Relaxed structures from a DFT study of interstitial H in amorphous Ga-Zn oxide (Ga:Zn = 5:1)

They can include metastable forms and reference structures, such as a clean host or a free molecule. Learned potentials proposed many of the starting structures, and made any amorphous part.

A periodic cell (Ga60HO102Zn12, charge +1), relaxed in HSE06:
175
Lattice="12.7669 0 0 0 12.7669 0 0 0 12.7669" pbc="T T T"
O 2.877 0.066 0.139
O 5.556 11.559 0.097
Ga 3.708 7.072 0.214
O 7.744 0.506 0.27
O 11.043 3.856 0.289
O 0.791 5.236 0.345
O 11.978 9.143 0.281
O 0.603 2.199 0.44
Ga 5.936 9.81 0.387
Ga 11.816 1.193 0.571
Ga 7.206 2.271 0.605
Ga 1.187 8.976 0.593
O 12.345 12.216 0.566
Ga 1.395 11.808 0.705
Zn 10.994 10.825 0.859
O 5.922 4.006 1.034
O 10.564 6.521 0.957
O 4.659 8.602 0.994
O 7.645 9.754 1.136
O 2.866 3.154 1.159
O 8.086 6 1.338
Zn 4.438 12.564 1.342
Zn 8.331 11.819 1.424
O 3.046 6.206 1.696
Ga 11.472 7.977 1.766
Ga 1.699 1.999 1.915
Ga 4.522 3.109 1.873
O 0.564 7.7 1.889
O 1.729 10.31 1.862
Ga 1.118 5.92 2.032
Ga 11.239 3.641 2.086
O 5.119 1.409 2.215
O 1.637 0.198 2.288
O 11.199 1.794 2.25
Ga 6.672 5.276 2.267
O 10.184 9.348 2.26
O 7.842 2.223 2.396
Ga 9.627 6.145 2.627
O 10.088 11.942 2.65
O 12.734 4.384 2.75
Ga 8.18 8.902 2.713
Ga 4.888 8.229 2.801
O 5.376 6.463 2.89
O 9.808 4.344 2.991
O 4.379 11.38 2.98
O 7.151 12.146 3.01
Ga 6.652 1.107 3.243
Ga 3.678 5.673 3.415
O 11.225 6.998 3.379
O 6.334 9.185 3.35
Ga 2.786 10.514 3.355
O 4.323 3.926 3.544
Ga 10.483 0.715 3.61
O 8.494 7.274 3.595
Ga 6.004 10.944 3.747
O 1.516 2.25 3.774
O 7.017 4.323 3.822
O 1.787 5.558 3.791
O 3.458 8.827 3.815
Ga 10.289 10.5 3.845
Ga 8.592 3.273 3.929
Ga 1.115 0.409 4.038
Ga 0.734 3.867 4.372
O 12.11 0.418 4.546
O 8.682 9.667 4.452
O 9.24 1.601 4.645
O 11.752 9.752 4.747
O 1.929 11.637 4.674
Ga 11.833 7.877 4.837
O 6.266 1.776 4.922
Ga 5.552 3.565 4.907
O 3.756 6.343 5.196
O 11.971 3.144 5.314
Ga 8.745 7.981 5.401
O 6.544 11.118 5.511
O 10.063 11.581 5.463
O 9.048 4.04 5.656
Ga 1.931 6.204 5.687
O 0.528 7.376 5.733
Zn 3.761 8.418 5.737
O 1.588 4.393 6.005
O 10.428 7.45 6.021
Ga 8.406 10.987 6.116
Ga 12.17 1.411 6.165
O 4.17 2.598 6.203
O 3.787 10.342 6.208
Ga 11.713 10.889 6.33
Ga 10.644 3.732 6.403
O 6.091 4.44 6.442
O 7.487 7.079 6.357
Zn 7.88 5.215 6.541
Ga 2.187 11.156 6.468
O 1.221 1.598 6.637
Zn 5.104 6.031 6.63
Zn 8.633 1.35 6.66
Ga 5.588 1.522 6.7
Ga 2.475 2.961 6.809
O 0.751 10.084 6.864
Ga 5.314 11.055 6.852
O 5.054 7.937 7.1
O 8.416 9.348 7.068
O 12.257 12.516 7.129
O 2.508 7.549 7.21
O 10.572 1.965 7.272
O 8.149 12.305 7.426
O 5.057 12.743 7.531
O 7.045 2.105 7.62
Ga 0.901 8.399 7.643
Ga 6.763 8.425 7.576
O 10.955 4.943 7.73
Ga 10.986 6.79 7.67
O 2.508 12.359 7.821
O 10.926 10.286 7.886
Ga 0.891 0.285 8.279
O 6.069 10.151 8.252
O 12.469 7.343 8.418
Zn 6.524 3.721 8.548
O 4.615 5.697 8.529
O 2.554 3.511 8.562
O 8.128 4.923 8.603
Ga 3.693 7.311 8.652
Ga 9.574 9.334 8.731
O 9.662 7.448 8.843
Ga 10.966 1.492 9.113
O 0.022 1.659 9.137
Ga 7.538 11.848 9.111
Ga 3.992 12.539 9.101
O 6.914 7.649 9.233
Zn 9.959 4.467 9.303
Ga 11.602 11.124 9.432
Zn 0.937 3.293 9.482
O 1.467 8.825 9.549
Ga 8.246 6.488 9.559
O 0.568 11.647 9.602
Ga 3.557 4.673 9.664
O 8.416 10.338 9.742
O 2.486 6.229 9.81
O 3.514 10.905 9.872
O 10.585 12.615 9.853
O 10.044 2.749 10.02
O 4.44 8.34 9.983
Ga 5.193 10.061 9.973
O 5.814 11.92 10.057
O 3.489 1.061 10.211
O 5.374 3.738 10.161
O 10.962 9.65 10.278
Ga 1.795 10.446 10.332
O 7.941 0.292 10.48
Ga 1.304 7.31 10.633
Ga 5.914 7.471 10.837
Ga 4.374 2.384 11.03
O 0.211 4.035 10.997
O 10.075 5.234 11.204
O 3.043 3.687 11.28
O 7.497 6.215 11.261
O 12.36 6.956 11.275
Ga 9.468 0.01 11.437
O 6.343 9.266 11.419
Ga 11.206 8.367 11.497
Zn 8.496 9.729 11.632
Ga 6.441 0.042 11.701
Ga 9.796 3.185 11.831
Zn 6.335 4.632 11.792
O 9.422 8.038 11.814
O 4.977 6.301 11.927
H 3.083 0.104 11.958
Ga 11.942 5.23 12.022
O 1.456 10.449 12.122
O 5.611 1.677 12.186
O 8.022 3.433 12.222
O 10.36 1.387 12.265
O 2.189 7.827 12.253
Ga 1.524 3.699 12.376
Ga 9.034 6.331 12.474
O 9.47 11.255 12.48

A periodic cell (Ga60HO102Zn12, charge +1), relaxed in r2SCAN:
175
Lattice="12.7669 0 0 0 12.7669 0 0 0 12.7669" pbc="T T T"
O 10.983 3.946 0.119
O 5.488 11.558 0.074
O 12.264 12.206 0.08
O 7.662 0.52 0.219
O 0.802 5.245 0.213
Ga 3.684 7.085 0.17
O 0.575 2.221 0.324
O 11.965 9.233 0.321
Ga 11.799 1.178 0.378
Ga 5.885 9.815 0.379
Ga 7.182 2.282 0.62
Ga 1.194 8.982 0.562
O 2.708 0.285 0.666
Ga 1.293 11.804 0.67
Zn 10.962 10.925 0.793
O 10.58 6.529 0.933
O 5.91 3.947 1.049
O 4.612 8.607 0.988
O 7.594 9.779 1.144
O 2.843 3.107 1.239
Zn 4.425 12.564 1.342
O 8.091 6.004 1.366
Zn 8.256 11.815 1.368
O 3.021 6.133 1.615
Ga 1.767 1.6 1.692
O 0.549 7.679 1.825
Ga 11.453 8.013 1.754
Ga 4.517 3.047 1.925
Ga 11.24 3.658 1.915
O 1.689 10.297 1.853
O 11.145 1.818 2.039
Ga 1.093 5.911 1.979
O 0.722 0.092 2.215
O 5.178 1.377 2.272
Ga 6.673 5.25 2.26
O 10.114 9.33 2.264
O 7.884 2.174 2.392
O 12.76 4.351 2.611
Ga 9.646 6.138 2.634
O 10.147 11.928 2.578
Ga 8.179 8.883 2.701
O 5.358 6.43 2.846
Ga 4.886 8.202 2.783
O 9.84 4.325 2.91
O 4.383 11.332 2.968
O 7.197 12.111 3.043
Ga 6.709 1.084 3.309
Ga 2.782 10.456 3.315
Ga 10.587 0.76 3.427
Ga 3.661 5.645 3.362
O 11.245 7.008 3.361
O 6.34 9.128 3.362
O 1.596 2.098 3.622
O 4.307 3.901 3.561
O 8.495 7.252 3.606
O 1.774 5.538 3.728
Ga 6.003 10.902 3.724
O 7.01 4.265 3.785
O 3.431 8.767 3.78
Ga 10.252 10.53 3.824
Ga 8.627 3.271 3.89
Ga 1.001 0.336 3.975
Ga 0.809 3.753 4.215
O 9.344 1.572 4.522
O 8.679 9.664 4.476
O 12.032 0.402 4.589
O 1.93 11.624 4.604
O 11.707 9.803 4.743
Ga 11.839 7.907 4.819
Ga 5.554 3.528 4.906
O 6.342 1.748 5.023
O 3.759 6.33 5.145
O 12.016 3.119 5.214
Ga 8.723 7.924 5.404
O 6.498 11.015 5.502
O 9.967 11.637 5.53
O 9.084 4.072 5.562
Ga 1.916 6.154 5.635
O 0.557 7.395 5.68
Zn 3.73 8.356 5.711
O 1.614 4.33 5.881
O 10.441 7.488 6
Ga 8.318 10.862 6.108
Ga 12.248 1.433 6.152
O 4.142 2.566 6.159
O 3.738 10.259 6.184
Zn 9.288 0.7 6.299
Ga 10.661 3.701 6.316
O 7.456 6.997 6.336
Ga 11.73 10.878 6.35
O 6.114 4.42 6.398
Ga 2.156 11.132 6.41
Zn 5.233 6.077 6.466
Ga 5.499 1.468 6.72
O 1.24 1.607 6.708
Zn 7.957 5.117 6.67
Ga 2.476 2.987 6.825
O 0.735 10.039 6.82
Ga 5.277 10.921 6.846
O 5.078 7.923 7.108
O 8.423 9.268 7.09
O 12.287 12.503 7.125
O 10.654 1.923 7.204
O 2.525 7.485 7.19
O 8.091 12.302 7.371
O 5.08 12.634 7.483
O 10.947 4.961 7.598
Ga 10.996 6.804 7.632
Ga 0.926 8.363 7.622
Ga 6.819 8.308 7.655
O 2.497 12.301 7.768
O 10.909 10.28 7.884
O 6.484 2.255 8.071
Ga 0.925 0.307 8.295
O 6.112 10.107 8.266
O 4.657 5.605 8.437
O 12.53 7.245 8.392
O 2.487 3.618 8.53
Zn 6.178 4.168 8.599
O 7.982 4.874 8.604
Ga 3.775 7.273 8.589
H 6.954 1.706 8.712
Ga 9.589 9.284 8.766
O 9.725 7.413 8.858
Ga 3.978 12.49 9.041
Ga 10.975 1.536 9.113
Ga 7.499 11.789 9.073
O 0.044 1.641 9.233
O 7.09 7.548 9.289
Zn 11.033 4.518 9.436
Ga 11.585 11.163 9.421
O 1.452 8.833 9.51
O 0.562 11.651 9.591
Ga 3.503 4.689 9.65
Ga 8.45 6.254 9.68
O 8.429 10.344 9.737
O 3.425 1.192 9.849
Zn 1.079 3.174 9.754
O 2.552 6.27 9.818
O 3.508 10.859 9.817
O 10.516 12.641 9.774
O 10.048 2.897 9.851
O 4.518 8.28 9.938
Ga 5.184 10.025 9.973
O 5.776 11.899 10.042
O 5.125 3.837 10.342
O 10.958 9.686 10.28
Ga 1.784 10.451 10.309
O 7.865 0.355 10.379
O 12.604 4.406 10.511
Ga 1.273 7.309 10.573
Ga 6.003 7.432 10.828
Ga 4.206 2.309 10.997
O 9.916 5.385 11.056
O 2.677 3.495 11.167
O 12.34 7.066 11.316
Ga 9.396 0.054 11.362
O 7.459 6.197 11.351
O 6.343 9.268 11.42
Ga 11.171 8.453 11.546
Ga 9.693 3.27 11.649
Zn 8.422 9.757 11.629
Ga 6.354 0.057 11.662
Zn 6.256 4.639 11.841
O 4.961 6.31 11.923
O 9.394 8.113 11.886
Ga 11.928 5.329 11.985
O 10.289 1.471 12.124
O 1.544 10.459 12.115
O 5.458 1.639 12.151
O 7.942 3.424 12.172
O 2.168 7.83 12.205
O 9.384 11.309 12.445
Ga 8.999 6.387 12.502
Ga 1.655 3.684 12.659

A periodic cell (Ga60HO102Zn12, charge +1), relaxed in HSE06:
175
Lattice="12.7669 0 0 0 12.7669 0 0 0 12.7669" pbc="T T T"
O 10.988 3.956 0.121
O 5.505 11.56 0.075
O 12.265 12.206 0.102
O 7.663 0.527 0.214
O 0.81 5.226 0.216
Ga 3.699 7.097 0.185
O 0.579 2.214 0.33
O 11.963 9.222 0.32
Ga 11.803 1.177 0.386
Ga 5.897 9.817 0.374
Ga 7.193 2.286 0.619
Ga 1.189 8.983 0.572
O 2.705 0.274 0.68
Ga 1.292 11.799 0.678
Zn 10.959 10.919 0.799
O 10.564 6.541 0.945
O 5.912 3.948 1.049
O 4.631 8.613 0.997
O 7.599 9.781 1.143
O 2.849 3.093 1.24
Zn 4.429 12.558 1.342
O 8.088 5.994 1.361
Zn 8.247 11.821 1.366
O 3.025 6.141 1.617
Ga 1.768 1.591 1.696
O 0.541 7.67 1.818
Ga 11.448 8.013 1.757
Ga 4.523 3.047 1.921
Ga 11.239 3.663 1.915
O 1.695 10.293 1.857
O 11.145 1.824 2.04
Ga 1.096 5.909 1.975
O 0.729 0.087 2.223
O 5.182 1.382 2.261
Ga 6.672 5.248 2.26
O 10.122 9.343 2.272
O 7.877 2.181 2.392
O 12.753 4.354 2.617
Ga 9.643 6.141 2.628
O 10.149 11.932 2.597
Ga 8.191 8.898 2.7
O 5.358 6.432 2.844
Ga 4.901 8.207 2.789
O 9.842 4.331 2.909
O 4.384 11.336 2.977
O 7.186 12.121 3.042
Ga 6.704 1.091 3.303
Ga 2.788 10.458 3.318
Ga 10.589 0.766 3.429
Ga 3.662 5.646 3.358
O 11.237 7.023 3.364
O 6.35 9.142 3.353
O 4.322 3.91 3.55
O 1.591 2.092 3.621
O 8.499 7.265 3.59
O 1.779 5.523 3.715
Ga 6.006 10.908 3.726
O 7.015 4.261 3.779
O 3.451 8.778 3.782
Ga 10.253 10.536 3.838
Ga 8.634 3.275 3.889
Ga 0.999 0.331 3.978
Ga 0.804 3.744 4.21
O 9.345 1.576 4.518
O 8.683 9.664 4.479
O 12.034 0.418 4.588
O 1.932 11.623 4.606
Ga 11.839 7.909 4.823
O 11.699 9.804 4.76
Ga 5.559 3.526 4.896
O 6.317 1.745 5.014
O 3.74 6.336 5.137
O 12.021 3.123 5.23
Ga 8.726 7.926 5.391
O 6.5 11.014 5.502
O 9.96 11.631 5.542
O 9.087 4.066 5.565
Ga 1.904 6.148 5.613
O 0.564 7.394 5.665
Zn 3.721 8.361 5.721
O 1.612 4.329 5.869
O 10.437 7.488 5.994
Ga 8.314 10.86 6.118
Ga 12.252 1.436 6.156
O 4.13 2.573 6.156
O 3.738 10.265 6.189
Zn 9.295 0.695 6.297
Ga 10.661 3.699 6.322
O 7.468 7.006 6.328
O 6.104 4.427 6.381
Ga 11.729 10.868 6.365
Ga 2.154 11.128 6.41
Zn 5.199 6.067 6.464
Ga 5.475 1.469 6.71
O 1.238 1.605 6.714
Zn 7.945 5.119 6.656
Ga 2.465 2.989 6.823
O 0.738 10.034 6.824
Ga 5.279 10.926 6.842
O 5.08 7.913 7.102
O 8.418 9.271 7.094
O 12.291 12.498 7.111
O 10.66 1.919 7.209
O 2.525 7.492 7.198
O 8.083 12.299 7.377
O 5.059 12.636 7.471
O 10.945 4.962 7.597
Ga 10.985 6.803 7.623
Ga 6.817 8.301 7.647
Ga 0.933 8.365 7.635
O 2.484 12.287 7.776
O 10.902 10.289 7.898
O 6.464 2.254 8.056
Ga 0.912 0.288 8.293
O 6.101 10.101 8.257
O 4.64 5.599 8.427
O 12.509 7.268 8.372
O 2.477 3.62 8.526
Zn 6.173 4.167 8.592
O 7.971 4.882 8.595
Ga 3.778 7.272 8.588
H 6.95 1.707 8.68
Ga 9.585 9.28 8.762
O 9.716 7.409 8.851
Ga 3.973 12.486 9.038
Ga 10.977 1.531 9.118
Ga 7.505 11.785 9.079
O 0.043 1.626 9.229
O 7.081 7.546 9.283
Zn 11.021 4.519 9.438
Ga 11.573 11.156 9.442
O 1.449 8.832 9.527
Ga 3.492 4.687 9.641
O 0.552 11.637 9.593
Ga 8.438 6.257 9.672
O 8.428 10.336 9.732
O 3.445 1.193 9.84
Zn 1.08 3.155 9.755
O 2.56 6.273 9.83
O 3.509 10.864 9.833
O 10.521 12.643 9.79
O 10.055 2.89 9.86
O 4.523 8.282 9.927
Ga 5.186 10.026 9.963
O 5.781 11.896 10.033
O 5.114 3.85 10.341
O 10.952 9.673 10.285
Ga 1.784 10.453 10.318
O 7.868 0.339 10.387
O 12.6 4.39 10.503
Ga 1.299 7.318 10.599
Ga 6.005 7.442 10.827
Ga 4.214 2.314 10.984
O 9.918 5.383 11.06
O 2.675 3.482 11.166
O 7.464 6.203 11.343
O 12.358 7.056 11.32
Ga 9.396 0.062 11.375
O 6.338 9.272 11.415
Ga 11.178 8.436 11.545
Zn 8.442 9.755 11.624
Ga 6.355 0.061 11.656
Ga 9.7 3.274 11.653
Zn 6.258 4.648 11.843
O 4.974 6.333 11.933
O 9.402 8.105 11.885
Ga 11.95 5.313 11.973
O 10.298 1.475 12.129
O 5.465 1.644 12.131
O 1.533 10.457 12.121
O 7.953 3.426 12.177
O 2.18 7.838 12.225
O 9.386 11.316 12.448
Ga 9.001 6.383 12.499
Ga 1.667 3.669 12.664

A periodic cell (Ga60HO102Zn12, charge +1), relaxed in r2SCAN:
175
Lattice="12.7669 0 0 0 12.7669 0 0 0 12.7669" pbc="T T T"
O 11.039 3.934 0.095
O 0.779 5.248 0.141
O 5.485 11.518 0.067
O 12.217 12.211 0.09
Ga 3.728 7.039 0.181
O 7.638 0.527 0.283
O 0.584 2.201 0.283
O 11.973 9.205 0.327
Ga 11.765 1.192 0.408
Ga 5.92 9.778 0.369
Ga 7.177 2.287 0.648
Ga 1.188 8.986 0.606
O 2.696 0.264 0.665
Ga 1.257 11.805 0.671
Zn 10.946 10.899 0.824
O 10.518 6.563 1.005
O 4.663 8.543 0.981
O 5.887 3.951 1.056
O 7.611 9.762 1.159
O 2.823 3.107 1.253
Zn 4.417 12.526 1.335
O 8.055 6 1.396
Zn 8.273 11.814 1.401
O 3.023 6.064 1.584
Ga 1.761 1.587 1.682
O 0.553 7.653 1.834
Ga 11.454 8.002 1.79
Ga 4.503 3.035 1.932
Ga 11.215 3.654 1.905
Ga 1.076 5.875 1.927
O 1.675 10.306 1.871
O 11.066 1.81 2.07
O 0.69 0.101 2.198
O 5.192 1.369 2.191
Ga 6.656 5.238 2.281
O 10.142 9.348 2.268
O 7.872 2.222 2.415
O 12.764 4.313 2.574
O 10.082 11.945 2.603
Ga 9.635 6.147 2.672
Ga 8.177 8.884 2.73
Ga 4.887 8.199 2.799
O 9.838 4.331 2.928
O 5.334 6.417 2.863
O 4.372 11.324 2.982
O 7.17 12.12 3.042
Ga 6.694 1.094 3.284
Ga 2.773 10.454 3.333
Ga 3.651 5.619 3.355
O 11.253 6.99 3.401
O 6.326 9.136 3.378
Ga 10.447 0.768 3.513
O 1.587 2.068 3.626
O 4.314 3.881 3.586
O 8.496 7.253 3.638
O 1.764 5.51 3.691
O 7.028 4.305 3.838
O 3.412 8.748 3.776
Ga 10.262 10.519 3.843
Ga 6 10.911 3.753
Ga 8.64 3.3 3.938
Ga 0.935 0.32 3.966
Ga 0.758 3.697 4.198
O 8.67 9.645 4.471
O 11.97 0.385 4.571
O 9.201 1.595 4.632
O 1.886 11.615 4.601
O 11.743 9.758 4.727
O 6.176 1.745 4.946
Ga 5.584 3.559 4.923
Ga 11.839 7.889 4.854
O 11.961 3.059 5.158
O 3.726 6.297 5.158
Ga 8.749 7.949 5.438
Ga 1.882 6.135 5.54
O 6.529 11.052 5.519
O 10.024 11.549 5.487
O 9.134 4.117 5.634
O 0.573 7.39 5.699
Zn 3.743 8.352 5.713
O 1.534 4.323 5.873
O 10.461 7.464 6.069
Ga 8.377 10.934 6.126
Ga 12.094 1.374 6.152
O 3.753 10.274 6.151
Ga 11.663 10.857 6.337
O 4.096 2.619 6.391
Ga 10.744 3.76 6.354
O 7.511 6.991 6.373
Ga 2.144 11.098 6.396
O 6.125 4.407 6.458
Zn 5.135 5.997 6.558
Zn 8.592 1.326 6.659
Ga 5.513 1.485 6.741
Zn 7.947 5.146 6.699
O 1.104 1.624 6.755
O 0.712 10.03 6.845
Ga 5.293 10.934 6.847
Ga 2.364 2.977 6.87
O 5.09 7.886 7.082
O 8.42 9.284 7.087
O 12.199 12.481 7.138
O 10.565 1.982 7.238
O 2.534 7.569 7.209
O 8.124 12.283 7.414
O 5.029 12.644 7.478
O 6.994 2.061 7.644
O 11.35 4.892 7.615
Ga 0.929 8.37 7.648
Ga 10.969 6.689 7.685
Ga 6.816 8.293 7.651
O 2.439 12.293 7.743
O 10.937 10.196 7.903
Ga 0.846 0.266 8.26
O 12.643 7.033 8.335
O 6.066 10.064 8.267
O 4.539 5.641 8.44
O 2.126 3.839 8.524
Zn 6.458 3.713 8.555
Ga 3.752 7.314 8.586
O 8.163 4.724 8.656
Zn 0.414 5.148 8.693
Ga 9.554 9.267 8.752
O 9.759 7.379 8.896
Ga 3.916 12.497 9.007
Ga 10.934 1.586 9.083
Ga 7.492 11.842 9.093
H 9.343 3.515 9.229
O 7.097 7.434 9.247
O 12.757 1.565 9.293
Ga 11.531 11.169 9.422
Ga 3.479 4.687 9.615
O 1.353 8.841 9.551
O 0.518 11.643 9.592
O 3.357 1.271 9.733
Ga 8.511 6.184 9.736
O 8.39 10.332 9.716
O 9.837 2.886 9.821
O 2.4 6.239 9.784
O 3.468 10.876 9.823
O 10.486 12.675 9.756
Zn 1.186 2.828 9.999
O 4.489 8.285 9.951
Ga 5.166 10.043 9.977
O 5.74 11.916 10.03
O 5.179 3.741 10.148
O 10.912 9.703 10.317
Ga 1.742 10.471 10.32
O 12.749 4.331 10.404
O 7.865 0.292 10.471
Ga 1.314 7.37 10.697
Ga 6.005 7.404 10.784
Ga 4.26 2.272 10.929
O 2.755 3.479 11.171
O 9.88 5.371 11.167
O 12.324 7.046 11.264
Ga 9.432 0.067 11.381
O 7.443 6.189 11.367
O 6.342 9.238 11.398
Ga 11.161 8.44 11.557
Zn 8.452 9.775 11.603
Ga 6.37 0.03 11.689
Ga 9.674 3.376 11.664
Zn 6.249 4.618 11.805
Ga 11.904 5.248 11.763
O 4.903 6.235 11.818
O 9.38 8.106 11.88
O 10.325 1.541 12.044
O 5.446 1.613 12.114
O 1.517 10.455 12.127
O 7.905 3.416 12.164
O 2.214 7.855 12.263
O 9.388 11.322 12.461
Ga 8.983 6.403 12.558
Ga 1.665 3.699 12.662

A periodic cell (Ga60HO102Zn12, charge +1), relaxed in HSE06:
175
Lattice="12.7669 0 0 0 12.7669 0 0 0 12.7669" pbc="T T T"
O 11.042 3.935 0.097
O 0.787 5.228 0.141
O 5.498 11.52 0.068
O 12.217 12.21 0.108
Ga 3.745 7.056 0.189
O 7.634 0.535 0.278
O 0.585 2.193 0.291
O 11.976 9.197 0.33
Ga 11.766 1.189 0.413
Ga 5.934 9.783 0.368
Ga 7.185 2.291 0.645
Ga 1.188 8.987 0.616
O 2.692 0.252 0.684
Ga 1.255 11.799 0.682
Zn 10.942 10.894 0.829
O 10.514 6.571 1.013
O 4.682 8.552 0.991
O 5.889 3.954 1.054
O 7.617 9.768 1.164
O 2.826 3.092 1.252
Zn 4.42 12.521 1.338
O 8.058 5.992 1.39
Zn 8.267 11.824 1.403
O 3.037 6.072 1.577
Ga 1.758 1.576 1.685
O 0.551 7.642 1.826
Ga 11.455 8.002 1.794
Ga 4.506 3.038 1.923
Ga 11.215 3.653 1.904
Ga 1.086 5.87 1.913
O 1.682 10.299 1.878
O 11.065 1.811 2.07
O 0.689 0.093 2.202
O 5.193 1.376 2.18
Ga 6.658 5.241 2.276
O 10.155 9.358 2.276
O 7.863 2.229 2.412
O 12.758 4.309 2.579
O 10.078 11.946 2.622
Ga 9.638 6.15 2.668
Ga 8.189 8.897 2.732
Ga 4.903 8.206 2.805
O 9.844 4.336 2.926
O 5.34 6.423 2.866
O 4.375 11.326 2.993
O 7.158 12.132 3.042
Ga 6.686 1.102 3.276
Ga 3.659 5.622 3.343
Ga 2.781 10.452 3.338
O 11.251 7.006 3.407
O 6.337 9.149 3.372
Ga 10.449 0.771 3.513
O 1.58 2.049 3.622
O 4.334 3.891 3.572
O 8.506 7.264 3.625
O 1.776 5.487 3.657
O 7.043 4.306 3.826
O 3.432 8.755 3.779
Ga 6.004 10.916 3.756
Ga 8.65 3.303 3.932
Ga 10.266 10.522 3.855
Ga 0.928 0.303 3.965
Ga 0.743 3.666 4.186
O 8.678 9.641 4.474
O 11.969 0.39 4.572
O 9.2 1.599 4.622
O 1.885 11.608 4.603
O 11.744 9.762 4.74
O 6.156 1.748 4.935
Ga 5.606 3.563 4.9
Ga 11.853 7.895 4.857
O 11.955 3.049 5.166
O 3.693 6.299 5.152
Ga 8.761 7.949 5.427
Ga 1.854 6.109 5.479
O 6.533 11.05 5.519
O 10.021 11.534 5.503
O 9.133 4.106 5.636
O 0.593 7.384 5.679
Zn 3.726 8.355 5.729
O 1.525 4.306 5.84
O 10.471 7.479 6.066
O 3.754 10.285 6.149
Ga 8.374 10.93 6.138
Ga 12.091 1.369 6.156
O 4.074 2.616 6.397
Ga 10.739 3.752 6.355
O 6.109 4.415 6.435
O 7.541 6.995 6.373
Ga 11.656 10.848 6.353
Ga 2.142 11.091 6.397
Zn 5.085 5.981 6.555
Zn 8.579 1.325 6.662
Ga 5.485 1.489 6.73
Zn 7.932 5.141 6.689
O 1.094 1.619 6.763
Ga 5.295 10.938 6.843
Ga 2.347 2.974 6.862
O 0.71 10.025 6.854
O 5.103 7.87 7.069
O 8.418 9.285 7.092
O 12.197 12.476 7.133
O 10.565 1.979 7.244
O 2.547 7.626 7.242
O 8.114 12.28 7.42
O 5.012 12.644 7.467
O 6.968 2.062 7.625
O 11.345 4.907 7.592
Ga 6.818 8.282 7.64
Ga 10.969 6.7 7.675
Ga 0.942 8.387 7.688
O 2.423 12.279 7.749
O 10.932 10.202 7.921
Ga 0.834 0.252 8.262
O 12.64 7.043 8.319
O 6.055 10.055 8.257
O 4.514 5.641 8.432
O 2.108 3.849 8.51
Zn 6.461 3.704 8.56
Ga 3.764 7.322 8.591
O 8.158 4.722 8.655
Zn 0.388 5.156 8.691
Ga 9.549 9.264 8.749
O 9.756 7.376 8.89
Ga 3.908 12.492 8.997
Ga 10.932 1.579 9.085
Ga 7.496 11.838 9.1
H 9.35 3.511 9.239
O 7.096 7.433 9.243
O 12.752 1.554 9.292
Ga 11.522 11.163 9.444
Ga 3.459 4.686 9.601
O 1.339 8.846 9.585
O 0.508 11.634 9.598
O 3.37 1.266 9.724
Ga 8.506 6.183 9.726
O 8.392 10.328 9.713
O 9.846 2.888 9.827
O 2.409 6.245 9.805
O 3.469 10.88 9.832
O 10.487 12.676 9.77
O 4.503 8.289 9.95
Zn 1.172 2.834 9.984
Ga 5.17 10.046 9.968
O 5.747 11.91 10.022
O 5.16 3.752 10.142
O 10.907 9.694 10.327
Ga 1.743 10.479 10.334
O 12.74 4.333 10.398
O 7.864 0.284 10.477
Ga 1.328 7.37 10.719
Ga 6.019 7.418 10.786
Ga 4.257 2.275 10.913
O 2.743 3.465 11.164
O 9.887 5.368 11.175
O 12.336 7.04 11.274
Ga 9.427 0.076 11.392
O 7.456 6.193 11.356
O 6.345 9.245 11.398
Ga 11.17 8.431 11.562
Zn 8.474 9.776 11.599
Ga 6.366 0.034 11.685
Ga 9.678 3.381 11.668
Zn 6.252 4.631 11.807
Ga 11.908 5.243 11.761
O 4.929 6.264 11.835
O 9.392 8.104 11.889
O 10.325 1.543 12.052
O 5.446 1.618 12.09
O 1.515 10.457 12.138
O 7.911 3.418 12.166
O 2.224 7.862 12.279
O 9.389 11.332 12.465
Ga 8.989 6.403 12.556
Ga 1.672 3.681 12.664
